Relaxed crystal structures

Ba4CoS5 (P4/mmm), relaxed in r2SCAN:
{"group": "P4/mmm", "cell": {"a": 8.753, "c": 4.403}, "sites": [["Ba", "4j", 0.2501, 0.2501, 0], ["Co", "1b", 0, 0, 0.5], ["S", "1c", 0.5, 0.5, 0], ["S", "4m", 0.2658, 0, 0.5]]}

Ba4CoS5 (P4/nmm), relaxed in r2SCAN:
{"group": "P4/nmm", "origin": 2, "cell": {"a": 4.546, "c": 28.238}, "sites": [["S", "2a", 0.75, 0.25, 0], ["Co", "2c", 0.25, 0.25, 0.0274], ["S", "2c", 0.25, 0.25, 0.1081], ["Ba", "2c", 0.25, 0.25, 0.2169], ["S", "2c", 0.25, 0.25, 0.3299], ["Ba", "2c", 0.25, 0.25, 0.4433], ["S", "2c", 0.25, 0.25, 0.5571], ["Ba", "2c", 0.25, 0.25, 0.671], ["S", "2c", 0.25, 0.25, 0.7858], ["Ba", "2c", 0.25, 0.25, 0.903]]}

Ba4CoS5 (Pnma), relaxed in r2SCAN:
{"group": "Pnma", "cell": {"a": 8.993, "b": 4.382, "c": 29.746}, "sites": [["Co", "4c", 0.3738, 0.25, 0.0711], ["S", "4c", 0.1368, 0.25, 0.0424], ["S", "4c", 0.4871, 0.75, 0.052], ["S", "4c", 0.3451, 0.25, 0.148], ["Ba", "4c", 0.7616, 0.25, 0.0254], ["Ba", "4c", 0.0938, 0.75, 0.1278], ["Ba", "4c", 0.5925, 0.75, 0.1502], ["S", "4c", 0.833, 0.25, 0.1362], ["S", "4c", 0.0921, 0.75, 0.2431], ["Ba", "4c", 0.3435, 0.25, 0.2538]]}

Ba4CoS5 (Pca21), relaxed in r2SCAN:
{"group": "Pca2_1", "cell": {"a": 6.442, "b": 58.455, "c": 6.4}, "sites": [["Co", "4a", 0.5746, 0.013, -0.0091], ["S", "4a", 0.5987, 0.018, 0.3562], ["Co", "4a", 0.0782, 0.0477, 0], ["S", "4a", 0.1085, 0.0415, 0.3443], ["S", "4a", 0.004, 0.0877, 0.9859], ["Ba", "4a", -0.0099, 0.0879, 0.4942], ["Ba", "4a", 0.0022, 0.1427, 0.9866], ["S", "4a", -0.0016, 0.143, 0.4853], ["S", "4a", 0.0006, 0.1976, 0.9855], ["Ba", "4a", -0.0005, 0.1977, 0.4856], ["Ba", "4a", 0.0001, 0.2526, 0.9855], ["S", "4a", -0.0002, 0.2527, 0.4855], ["S", "4a", 0.0001, 0.3076, 0.9855], ["Ba", "4a", 0, 0.3076, 0.4855], ["Ba", "4a", 0, 0.3626, 0.9855], ["S", "4a", 0, 0.3626, 0.4855], ["S", "4a", 0, 0.4175, 0.9854], ["Ba", "4a", 0, 0.4175, 0.4854], ["Ba", "4a", 0, 0.4725, 0.9854], ["S", "4a", 0, 0.4725, 0.4854]]}

Ba4CoS5 (P21/m), relaxed in r2SCAN:
{"group": "P2_1/m", "cell": {"a": 4.59, "b": 4.507, "c": 28.238, "beta": 89.91}, "sites": [["S", "2e", 0.7534, 0.25, 0.0023], ["Co", "2e", 0.2686, 0.25, 0.0273], ["S", "2e", 0.2497, 0.25, 0.1082], ["Ba", "2e", 0.2534, 0.25, 0.217], ["S", "2e", 0.2517, 0.25, 0.33], ["Ba", "2e", 0.2506, 0.25, 0.4433], ["S", "2e", 0.2494, 0.25, 0.5571], ["Ba", "2e", 0.2482, 0.25, 0.6709], ["S", "2e", 0.2469, 0.25, 0.7857], ["Ba", "2e", 0.2407, 0.25, 0.9027]]}

Ba4CoS5 (Pmc21), relaxed in r2SCAN:
{"group": "Pmc2_1", "cell": {"a": 4.381, "b": 59.457, "c": 9.014}, "sites": [["S", "2a", 0, -0.0055, 0.82], ["Ba", "2b", 0.5, 0.0107, 0.5802], ["Co", "2a", 0, 0.0326, 0.863], ["S", "2a", 0, 0.0505, 0.6367], ["S", "2b", 0.5, 0.0408, 0.9782], ["Ba", "2a", 0, 0.0575, 0.2346], ["Ba", "2b", 0.5, 0.0829, 0.7522], ["S", "2b", 0.5, 0.0899, 0.3506], ["S", "2a", 0, 0.0994, 0.0086], ["Co", "2b", 0.5, 0.1077, 0.1242], ["Ba", "2a", 0, 0.1298, 0.4069], ["S", "2b", 0.5, 0.135, 0.6665], ["S", "2b", 0.5, 0.1458, 0.1666], ["Ba", "2a", 0, 0.1508, 0.9059], ["Co", "2b", 0.5, 0.1733, 0.624], ["S", "2a", 0, 0.1815, 0.5103], ["S", "2b", 0.5, 0.1906, 0.8544], ["Ba", "2b", 0.5, 0.1979, 0.2446], ["Ba", "2a", 0, 0.2234, 0.749], ["S", "2a", 0, 0.2316, 0.1338], ["S", "2b", 0.5, 0.2367, 0.4828], ["Co", "2a", 0, 0.2464, 0.3675], ["Ba", "2b", 0.5, 0.2743, 0.0877], ["S", "2a", 0, 0.2792, 0.8302], ["S", "2a", 0, 0.2847, 0.3391], ["Ba", "2b", 0.5, 0.2859, 0.5897], ["S", "2b", 0.5, 0.3353, 0.0859], ["Ba", "2a", 0, 0.3358, 0.842], ["Ba", "2a", 0, 0.3375, 0.3323], ["S", "2b", 0.5, 0.3381, 0.5873], ["Ba", "2b", 0.5, 0.3908, 0.086], ["S", "2a", 0, 0.3907, 0.8378], ["S", "2a", 0, 0.3913, 0.336], ["Ba", "2b", 0.5, 0.3914, 0.5878], ["S", "2b", 0.5, 0.4454, 0.0866], ["Ba", "2a", 0, 0.4455, 0.8371], ["Ba", "2a", 0, 0.4456, 0.3366], ["S", "2b", 0.5, 0.4457, 0.587], ["Ba", "2b", 0.5, 0.4999, 0.0868], ["S", "2a", 0, 0.5001, 0.3368]]}

Ba4CoS5 (Pnma), relaxed in r2SCAN:
{"group": "Pnma", "cell": {"a": 12.555, "b": 4.389, "c": 21.188}, "sites": [["Ba", "4c", 0.3109, 0.75, 0.9799], ["Co", "4c", 0.2562, 0.25, 0.105], ["S", "4c", 0.237, 0.75, 0.1557], ["Ba", "4c", 0.2384, 0.25, 0.2661], ["S", "4c", 0.225, 0.75, 0.3697], ["S", "4c", 0.4272, 0.25, 0.0664], ["Ba", "4c", 0.483, 0.75, 0.1661], ["S", "4c", 0.4863, 0.25, 0.2745], ["Ba", "4c", 0.4948, 0.75, 0.3907], ["S", "4c", 0.1285, 0.25, 0.03]]}

BaCoS2 (P4/nmm), relaxed in r2SCAN:
{"group": "P4/nmm", "origin": 2, "cell": {"a": 4.547, "c": 8.912}, "sites": [["S", "2a", 0.75, 0.25, 0], ["Co", "2c", 0.25, 0.25, 0.0893], ["S", "2c", 0.25, 0.25, 0.3459], ["Ba", "2c", 0.25, 0.25, 0.6987]]}

Ba4CoS5 (P21/m), relaxed in HSE06:
{"group": "P2_1/m", "cell": {"a": 4.645, "b": 4.472, "c": 28.289, "beta": 89.88}, "sites": [["S", "2e", 0.7559, 0.25, 0.0069], ["Co", "2e", 0.2705, 0.25, 0.0282], ["S", "2e", 0.2488, 0.25, 0.1105], ["Ba", "2e", 0.2544, 0.25, 0.2188], ["S", "2e", 0.2522, 0.25, 0.3311], ["Ba", "2e", 0.2508, 0.25, 0.4436], ["S", "2e", 0.2493, 0.25, 0.5567], ["Ba", "2e", 0.2477, 0.25, 0.6698], ["S", "2e", 0.2461, 0.25, 0.7838], ["Ba", "2e", 0.2381, 0.25, 0.8999]]}

Ba4CoS5 (P21/c), relaxed in r2SCAN:
{"group": "P2_1/c", "cell": {"a": 56.622, "b": 6.441, "c": 6.523, "beta": 92.16}, "sites": [["Ba", "4e", 0.0283, 0, 0.2592], ["Ba", "4e", 0.0849, 0, 0.7777], ["Ba", "4e", 0.1415, 0, 0.2962], ["Ba", "4e", 0.198, 0.5, 0.3147], ["Ba", "4e", 0.2549, 0.0001, 0.3333], ["Ba", "4e", 0.3106, 0.5002, 0.3516], ["Ba", "4e", 0.3707, 0.0019, 0.3733], ["Ba", "4e", 0.4683, 0.5044, 0.2371], ["Co", "4e", 0.4042, 0.5412, 0.3896], ["Co", "4e", 0.4367, 0.0432, 0.2232], ["S", "4e", 0.0283, 0, 0.7592], ["S", "4e", 0.0849, 0, 0.2777], ["S", "4e", 0.1415, 0.5, 0.2962], ["S", "4e", 0.1982, 0, 0.3147], ["S", "4e", 0.2544, 0.5001, 0.3331], ["S", "4e", 0.312, 0.0002, 0.3521], ["S", "4e", 0.3648, 0.003, 0.8661], ["S", "4e", 0.4168, 0.7469, 0.6476], ["S", "4e", 0.4232, 0.2467, 0.4692], ["S", "4e", 0.4761, 0.5011, 0.7439]]}
